Relaxed structures: amorphous B56Si23Ca21 oxide

A learned potential made each cell by melting and quenching, and DFT then relaxed it at 0 K.

A cell of the glass, with its volume free (B22Ca8O59Si9), relaxed in r2SCAN+rVV10:
98
Lattice="11.1213 0 0 0 11.1213 0 0 0 11.1213" pbc="T T T"
O 9.316 7.455 0.253
Ca 8.43 5.191 0.401
O 10.414 9.511 0.524
O 9.12 3.09 0.615
O 0.182 5.018 0.597
O 9.975 0.644 0.716
Ca 5.131 6.945 0.662
B 10.378 8.183 0.746
B 10.844 10.734 0.91
O 0.982 10.924 1.401
O 0.212 7.547 1.486
Si 9.552 1.958 1.613
O 6.655 5.682 1.798
Si 0.63 5.995 1.766
O 3.306 10.809 1.869
B 2.055 0.129 2.146
O 2.246 5.984 2.085
O 3.118 8.464 2.077
B 3.811 9.643 2.374
O 10.9 2.323 2.478
O 8.406 1.549 2.678
O 8.709 5.703 2.885
B 7.322 5.994 2.883
Si 2.979 7.113 2.973
O 11.064 5.529 3.17
O 1.922 0.915 3.301
O 4.517 6.658 3.255
O 4.818 9.644 3.276
Si 0.537 1.7 3.736
B 9.784 5.632 3.771
O 6.204 2.132 3.977
O 6.793 6.644 4.016
B 5.499 7.14 4.129
Si 7.789 1.705 4.16
O 2.039 7.326 4.283
O 10.696 0.528 4.44
B 5.392 2.978 4.582
B 4.673 9.392 4.704
O 0.63 9.528 4.656
O 7.729 0.191 4.792
O 0.835 2.731 4.9
O 5.479 4.341 4.87
O 5.203 8.091 5.048
O 4.095 2.712 5.065
O 8.513 2.754 5.126
O 9.743 5.582 5.086
O 3.187 9.554 5.089
B 10.883 10.466 5.118
Si 1.876 8.643 5.225
B 4.096 4.171 5.317
Ca 0.921 4.938 5.332
O 5.252 10.486 5.486
Ca 3.177 0.72 5.556
O 3.148 4.955 5.652
Ca 7.642 5.105 5.867
Si 6.787 10.724 5.967
Ca 10.267 2.076 6.309
O 10.142 10.33 6.266
O 7.467 9.387 6.563
O 1.542 8.122 6.711
O 1.395 0.598 6.919
O 7.263 7.035 7.005
O 6.674 0.775 7.09
B 0.423 7.466 7.184
B 6.982 8.297 7.291
O 0.503 6.12 7.355
O 10.382 8.142 7.364
B 10.138 9.481 7.361
O 10.689 3.952 7.45
O 6.443 4.201 7.553
B 1.196 1.069 8.139
B 10.988 5.096 8.092
O 6.175 8.579 8.426
O 10.952 1.109 8.65
O 9.888 10.072 8.562
B 9.831 0.297 8.686
Si 6.985 0.987 8.661
B 6.994 3.679 8.667
Ca 6.105 6.134 8.724
O 8.676 1.027 8.756
O 2.144 1.703 8.895
O 6.578 2.428 9.161
O 7.924 4.368 9.394
O 10.817 5.261 9.444
O 6.305 10.988 9.548
B 2.118 2.915 9.565
Ca 9.807 3.053 9.631
O 3.254 3.663 9.582
Si 6.291 9.394 9.881
B 3.233 5.013 9.991
O 0.96 3.374 10.139
O 4.377 5.697 10.111
O 1.998 5.58 10.243
B 0.784 4.853 10.398
O 7.858 9.149 10.407
O 7.206 6.881 10.562
B 8.108 7.862 10.746
O 5.205 8.939 10.919

A cell of the glass, with its volume free (B22Ca8O59Si9), relaxed in r2SCAN+rVV10:
98
Lattice="10.741 0 0 0 10.741 0 0 0 10.741" pbc="T T T"
Si 4.594 0.776 0.167
O 2.879 6.539 0.244
O 3.46 10.367 0.206
O 9.719 5.876 0.5
B 7.048 10.139 0.461
Ca 1.977 8.785 0.64
O 8.371 0.006 0.77
B 6.946 7.576 0.871
O 5.962 0.266 1.004
O 0.1 10.736 1.069
O 4.139 2.064 1.157
O 2.264 4.17 1.156
B 3.937 6.812 1.184
O 4.772 5.749 1.322
O 1.517 1.809 1.44
O 10.653 8.021 1.391
O 7.068 8.865 1.363
B 10.262 6.789 1.506
Si 2.78 2.756 1.733
B 9.574 5.072 1.664
B 1.133 0.572 1.761
O 9.083 3.85 1.844
O 6.956 6.539 1.771
O 3.935 7.994 1.768
B 5.997 5.5 1.972
O 10.108 5.948 2.618
Ca 9.27 9.461 2.564
O 6.181 4.406 2.658
O 1.735 10.548 2.733
Ca 5.269 9.5 2.774
B 9.364 3.313 3.101
Ca 5.558 2.412 3.319
O 3.199 3.001 3.281
O 10.643 3.128 3.465
O 8.311 2.887 3.891
O 4.521 0.551 3.97
B 1.134 10.605 4.044
O 7.573 9.869 4.052
O 10.543 10.505 4.127
B 2.863 3.402 4.549
O 3.835 8.952 4.72
B 0.29 3.422 4.831
O 6.068 8.208 4.825
B 7.33 8.855 4.901
B 7.56 3.303 5.025
O 1.673 3.772 4.976
O 2.026 0.06 5.07
Si 3.662 10.587 5.126
Ca 8.873 0.842 5.31
O 10.179 4.525 5.298
B 4.777 8.179 5.322
O 3.977 3.39 5.407
O 7.426 4.627 5.368
O 6.928 2.281 5.603
O 10.719 2.25 5.697
O 8.278 8.329 5.763
B 7.658 5.532 6.33
B 10.136 5.294 6.372
O 4.418 7.38 6.37
O 4.212 0.061 6.617
B 3.944 3.827 6.702
O 8.922 5.81 6.824
O 6.677 6.165 7.031
O 7.955 10.507 7.044
B 10.667 2.422 7.051
O 2.934 4.583 7.214
O 0.425 5.582 7.235
Si 8.663 9.088 7.193
O 10.306 9.046 7.395
Ca 6.147 1.107 7.528
O 5.012 3.569 7.545
O 9.52 2.008 7.643
Si 5.422 7.013 7.587
O 0.914 3.026 7.782
Si 1.472 4.533 7.885
O 8.083 8.204 8.438
O 5.696 8.399 8.372
O 4.737 6.012 8.638
B 0.158 9.374 8.625
Ca 3.548 10.007 8.601
Si 5.043 4.455 8.941
B 9.109 2.319 8.977
O 1.436 9.202 8.988
O 7.587 2.109 9.101
O 8.891 3.854 9.196
Ca 8.729 6.148 9.189
B 7.577 3.45 9.319
B 6.896 8.525 9.267
O 4.793 1.136 9.365
O 1.524 4.991 9.434
O 6.554 4.325 9.53
O 9.954 9.884 9.534
O 6.86 9.798 9.855
O 9.851 1.748 10.025
O 3.889 4.071 9.968
O 6.93 7.373 10.258
Si 9.71 0.28 10.629
Si 2.671 4.97 10.566

A cell of the glass, with its volume free (B22Ca9O60Si9), relaxed in r2SCAN+rVV10:
100
Lattice="10.7978 0 0 0 10.7978 0 0 0 10.7978" pbc="T T T"
B 0.311 0.519 0.036
B 1.298 9.102 0.066
O 0.767 7.73 0.327
Si 8.791 2.006 0.387
O 10.383 1.591 0.631
O 0.365 10.137 0.657
O 2.597 9.258 0.753
O 4.913 0.676 0.889
O 2.693 1.642 1.026
B 3.977 1.706 1.194
Ca 1.24 3.239 1.477
Ca 8.556 5.549 1.62
O 3.942 7.301 1.626
B 0.519 7.408 1.649
O 7.956 1.656 1.651
O 4.711 2.837 1.703
O 5.014 5.182 1.675
B 4.167 4.089 1.999
Si 2.94 8.518 2.129
O 10.281 6.781 2.169
B 4.651 6.355 2.33
O 10.042 3.927 2.388
O 7.547 7.419 2.418
O 2.942 4.317 2.492
O 1.538 7.77 2.574
B 8.255 8.399 2.78
Ca 9.746 0.668 2.915
O 8.971 9.356 3.19
O 0.938 1.787 3.408
Ca 6.434 2.282 3.404
O 3.43 9.286 3.458
B 10.065 4.519 3.594
O 4.92 6.575 3.63
O 8.668 4.922 3.964
B 1.577 0.97 4.239
O 8.449 1.688 4.431
O 5.119 3.984 4.394
O 0.309 4.871 4.367
Ca 2.269 3.572 4.491
Ca 0.517 7.107 4.472
O 5.523 0.875 4.714
O 2.855 1.291 4.659
O 0.907 10.606 4.728
Si 5.336 5.498 4.792
B 8.152 5.871 4.792
B 3.155 9.032 4.812
O 6.877 5.88 5.218
O 8.994 6.891 5.244
O 2.374 8.091 5.339
Si 4.181 0.701 5.481
B 8.758 1.508 5.676
O 3.765 9.916 5.734
O 4.42 6.01 6.05
O 10.301 8.8 6.085
Si 0.114 10.321 6.113
O 9.641 0.537 6.187
O 0.829 2.703 6.327
Si 8.895 8.036 6.397
O 7.593 8.987 6.382
O 2.519 4.322 6.644
O 8.357 2.332 6.745
O 4.143 1.476 6.927
B 1.427 3.575 7.111
Si 3.507 5.478 7.271
O 0.955 10.56 7.441
B 7.02 9.563 7.496
B 7.817 3.234 7.568
Ca 3.195 8.691 7.639
O 6.494 3.486 7.681
O 8.919 7.297 7.846
O 5.791 9.157 7.941
Ca 10.362 1.893 8.007
B 5.925 4.693 8.019
O 2.644 6.542 8.047
O 6.73 5.797 8.051
O 7.783 10.474 8.192
O 4.603 4.768 8.28
O 1.01 3.748 8.447
O 8.758 3.849 8.412
Si 3.791 1.398 8.5
O 2.941 0.039 8.722
Si 7.777 6.724 8.838
B 1.533 10.521 8.846
O 3.003 2.689 9.024
B 5.692 8.32 9.101
B 7.598 0.224 9.432
O 5.166 1.261 9.359
B 2.079 3.636 9.389
O 1.405 9.226 9.423
O 4.511 7.946 9.496
O 0.778 0.769 9.579
O 6.952 7.87 9.588
O 8.488 1.257 9.728
B 8.681 4.383 9.67
O 8.515 5.725 9.93
Ca 2.859 6.607 10.305
O 6.69 10.624 10.358
B 5.529 0.581 10.507
O 2.103 4.417 10.456
O 8.753 3.612 10.784

A cell of the glass, with its volume free (B22Ca8O59Si9), relaxed in r2SCAN+rVV10:
98
Lattice="10.5088 0 0 0 10.5088 0 0 0 10.5088" pbc="T T T"
B 8.453 5.701 0.147
O 4.276 3.704 0.246
O 5.648 8.075 0.538
B 5.694 9.528 0.474
O 1.678 4.172 0.658
O 9.808 0.499 0.912
O 4.549 5.967 0.862
O 4.419 10.116 0.88
B 4.726 4.645 1.15
O 8.532 6.627 1.173
O 6.832 10.139 1.328
B 5.194 7.137 1.602
B 1.435 4.413 1.973
B 10.438 0.512 2.084
B 7.574 7.122 2.059
Ca 10.361 7.862 2.143
O 2.723 1.169 2.245
Si 4.051 0.264 2.287
O 7.683 2.094 2.305
O 5.298 4.127 2.256
O 6.395 6.561 2.276
Si 6.758 0.793 2.415
O 0.573 5.39 2.395
O 0.278 1.864 2.526
O 8.902 4.327 2.607
O 4.254 7.613 2.557
O 5.25 1.298 2.709
O 8.016 8.249 2.77
O 0.307 9.972 2.863
O 2.117 3.664 2.952
Si 1.751 2.07 3.145
B 9.915 5.042 3.327
Si 7.967 3.276 3.351
B 5.416 4.348 3.589
O 3.879 9.752 3.555
B 4.379 8.355 3.733
O 7.182 0.088 3.853
O 9.349 6.258 3.881
Si 7.251 8.974 4.04
O 6.612 3.793 4.138
O 10.504 4.278 4.439
O 4.572 4.945 4.422
O 5.808 8.326 4.367
O 0.751 7.436 4.53
Ca 1.654 9.497 4.611
O 1.855 1.588 4.706
O 8.721 2.696 4.709
Ca 2.374 5.525 4.663
O 3.454 7.8 4.775
B 10.143 6.794 4.9
B 9.909 3.277 5.136
O 8.326 8.92 5.255
Ca 6.603 1.557 5.809
Ca 5.784 6.233 5.836
Si 1.192 1.676 6.233
O 0.009 2.76 6.226
O 9.792 6.542 6.21
B 3.385 7.853 6.169
O 0.391 0.21 6.34
O 1.873 4.924 6.644
B 8.414 8.675 6.581
O 2.506 8.826 6.698
O 4.011 6.957 6.9
B 8.718 6.432 7.019
O 6.072 10.369 7.041
O 7.816 7.509 7.064
O 2.362 1.899 7.264
B 10.007 0.045 7.417
O 9.187 9.387 7.436
O 7.122 2.695 7.583
O 8.395 5.353 7.776
B 1.762 4.665 7.898
O 6.01 5.513 7.965
Si 2.616 9.125 8.337
O 9.872 0.855 8.437
Si 5.218 10.329 8.391
O 4.234 1.108 8.543
B 2.793 1.288 8.549
B 7.188 5.434 8.537
O 0.54 4.254 8.6
O 4.214 9.004 8.575
O 2.056 0.039 8.733
B 7.545 2.434 8.737
O 2.836 4.737 8.848
O 0.125 6.554 8.88
Ca 4.455 6.679 9.15
B 10.379 5.266 9.224
O 1.945 7.94 9.202
O 2.322 2.196 9.646
B 0.596 7.677 9.551
O 6.194 9.994 9.657
O 8.006 2.192 9.881
O 7.313 5.592 9.923
Ca 8.568 10.022 9.937
Ca 10.34 2.313 10.114
Si 2.828 3.652 10.075
O 9.559 4.949 10.298
O 10.389 8.377 10.411

A cell of the glass, with its volume free (B22Ca8O59Si9), relaxed in r2SCAN+rVV10:
98
Lattice="10.6854 0 0 0 10.6854 0 0 0 10.6854" pbc="T T T"
Si 3.06 8.651 0.139
Ca 7.083 2.537 0.177
Si 0.734 2.117 0.255
O 6.882 10.237 0.488
O 0.188 5.404 0.558
B 10.432 6.787 0.638
Si 5.248 10.39 0.609
O 5.792 4.317 0.732
O 1.287 3.431 1.032
O 10.242 1.445 1.152
B 0.548 4.485 1.5
Ca 8.763 9.106 1.684
O 10.22 7.403 1.809
O 2.881 8.665 1.75
B 5.423 4.537 1.917
O 4.684 10.326 2.108
O 3.911 2.41 2.416
O 7.535 2.388 2.387
Si 10.533 0.988 2.703
B 3.874 9.268 2.704
O 0.184 4.585 2.805
O 10.306 10.113 2.904
O 1.37 1.428 2.988
O 5.19 4.802 3.134
O 4.758 8.156 3.216
Si 2.722 2.225 3.41
B 8.34 2.468 3.449
Ca 0.983 8.262 3.407
O 7.003 9.117 3.446
O 9.556 1.873 3.653
B 6.025 8.156 3.684
O 3.01 9.649 3.809
Ca 5.586 2.309 3.877
O 2.332 3.658 4.126
Si 1.14 4.776 4.11
O 1.798 6.23 4.13
O 6.34 7.063 4.48
B 7.225 10.031 4.54
O 6.598 0.493 4.641
O 7.863 3.128 4.61
B 2.655 10.655 4.637
O 3.239 1.215 4.661
Ca 4.05 6.141 4.657
B 7.561 6.626 5.01
O 8.68 7.368 5.064
O 0.222 4.379 5.421
O 7.538 5.331 5.438
O 10.371 8.943 5.506
O 1.571 10.371 5.462
B 7.842 4.037 5.602
O 8.062 9.678 5.573
B 8.978 8.56 5.822
B 0.266 10.136 5.797
O 3.414 7.913 6.033
O 5.623 2.76 6.112
O 10.346 0.399 6.617
Ca 7.323 1.156 6.759
Si 0.924 3.886 6.79
B 2.463 7.82 6.831
O 8.13 3.567 6.904
O 1.088 2.302 6.995
O 2.252 4.784 7.001
O 4.586 5.542 7
B 4.923 2.568 7.221
O 6.643 7.391 7.272
O 8.835 8.342 7.31
B 0.662 1.069 7.376
B 3.561 4.648 7.686
O 1.516 7.689 7.669
O 3.944 3.309 7.798
B 7.533 8.339 7.773
Si 5.775 6.186 7.91
O 10.562 4.359 8.004
O 5.331 1.48 8.051
B 7.832 4.193 8.095
O 6.814 5.016 8.329
O 1.054 0.344 8.44
O 7.092 9.265 8.669
O 3.372 0.442 8.772
Ca 10.619 9.029 8.771
B 9.935 3.574 8.965
B 4.529 1.014 9.085
O 7.786 1.105 9.12
O 3.312 5.196 9.063
Ca 1.172 5.942 9.123
O 8.598 3.821 9.198
O 5.104 6.74 9.289
B 2.137 0.248 9.463
O 10.62 2.659 9.629
B 3.858 6.315 9.609
Si 7.806 10.326 9.739
O 1.983 9.516 9.99
O 10.381 7.283 10.072
O 9.187 9.77 10.272
O 5.045 1.08 10.397
O 2.972 7.068 10.366
O 1.936 1.176 10.535
O 4.556 9.174 10.483

A cell of the glass, with its volume free (B22Ca8O59Si9), relaxed in r2SCAN+rVV10:
98
Lattice="10.5916 0 0 0 10.5916 0 0 0 10.5916" pbc="T T T"
B 8.14 3.563 0.119
Ca 9.783 6.62 0.101
B 5.659 3.902 0.165
Ca 1.013 1.308 0.366
B 3.718 2.192 0.4
O 6.915 3.683 0.732
O 9.148 4.248 0.74
O 4.362 7.533 0.712
O 4.713 3.116 0.834
B 0.837 4.007 0.765
O 1.988 9.525 0.896
O 3.146 5.562 1.045
O 9 8.49 1.009
O 0.824 5.373 1.056
B 4.269 6.281 1.269
O 7.185 6.973 1.253
O 2.941 1.683 1.365
B 7.99 8.03 1.699
O 8.739 2.186 1.779
O 0.354 3.167 1.822
B 1.941 5.859 1.844
Ca 6.309 1.684 1.903
B 9.527 3.455 2.005
O 10.332 0.422 2.147
O 5.259 5.782 2.07
B 9.092 0.96 2.209
B 6.552 6.187 2.176
O 1.692 7.228 2.162
Si 2.148 8.749 2.31
O 8.03 0.229 2.729
O 7.678 8.496 3.024
O 2.088 5.023 3.073
O 3.62 8.779 3.06
O 9.148 4.036 3.257
O 7.251 5.83 3.294
B 8.451 9.613 3.28
Ca 2.535 2.424 3.403
O 1.295 9.594 3.373
B 0.157 10.393 3.443
O 4.789 1.616 3.538
O 6.639 3.338 3.833
O 9.602 9.568 3.972
Si 7.809 4.473 4.069
B 1.44 5.128 4.241
O 0.447 1 4.291
Si 5.446 2.534 4.644
Si 3.858 8.746 4.657
O 1.206 3.893 4.854
O 1.043 6.25 4.91
Ca 7.487 7.312 5.129
O 5.345 8.138 5.065
O 4.135 3.377 5.208
O 2.635 7.971 5.417
O 4.313 10.133 5.413
O 7.904 5.009 5.566
B 1.418 7.382 5.568
O 6.89 10.003 5.587
Si 10.515 0.94 5.81
B 5.536 9.439 5.849
O 8.899 1.149 5.895
O 6.26 1.922 5.925
Si 7.373 0.8 6.292
O 0.423 10.136 6.432
Si 1.097 3.614 6.456
B 3.95 3.943 6.476
O 0.496 7.786 6.537
O 0.703 2.068 6.658
O 2.611 3.881 7.002
B 0.087 8.982 7.042
O 10.542 4.476 7.148
O 4.882 4.446 7.231
O 6.891 7.265 7.275
O 5.454 9.222 7.288
Ca 7.036 5.064 7.799
O 7.298 0.807 7.93
B 6.045 8.1 7.852
B 10.393 5.354 8.195
O 9.883 9.071 8.181
O 9.222 5.681 8.716
O 1.067 5.802 8.683
Ca 4.924 0.262 8.912
O 3.182 6.718 8.996
B 10.243 10.05 9.085
Ca 3.288 4.301 9.209
B 1.797 6.83 9.162
O 5.616 7.943 9.171
Si 7.902 1.157 9.418
O 3.272 9.231 9.52
O 0.968 10.173 9.47
O 9.374 0.42 9.573
O 8.259 2.777 9.564
O 3.675 1.916 9.658
Si 4.126 7.851 9.744
O 5.474 4.749 9.775
O 1.256 7.857 9.859
B 1.876 9.181 10.103
O 1.345 3.465 10.26
O 6.711 0.743 10.396
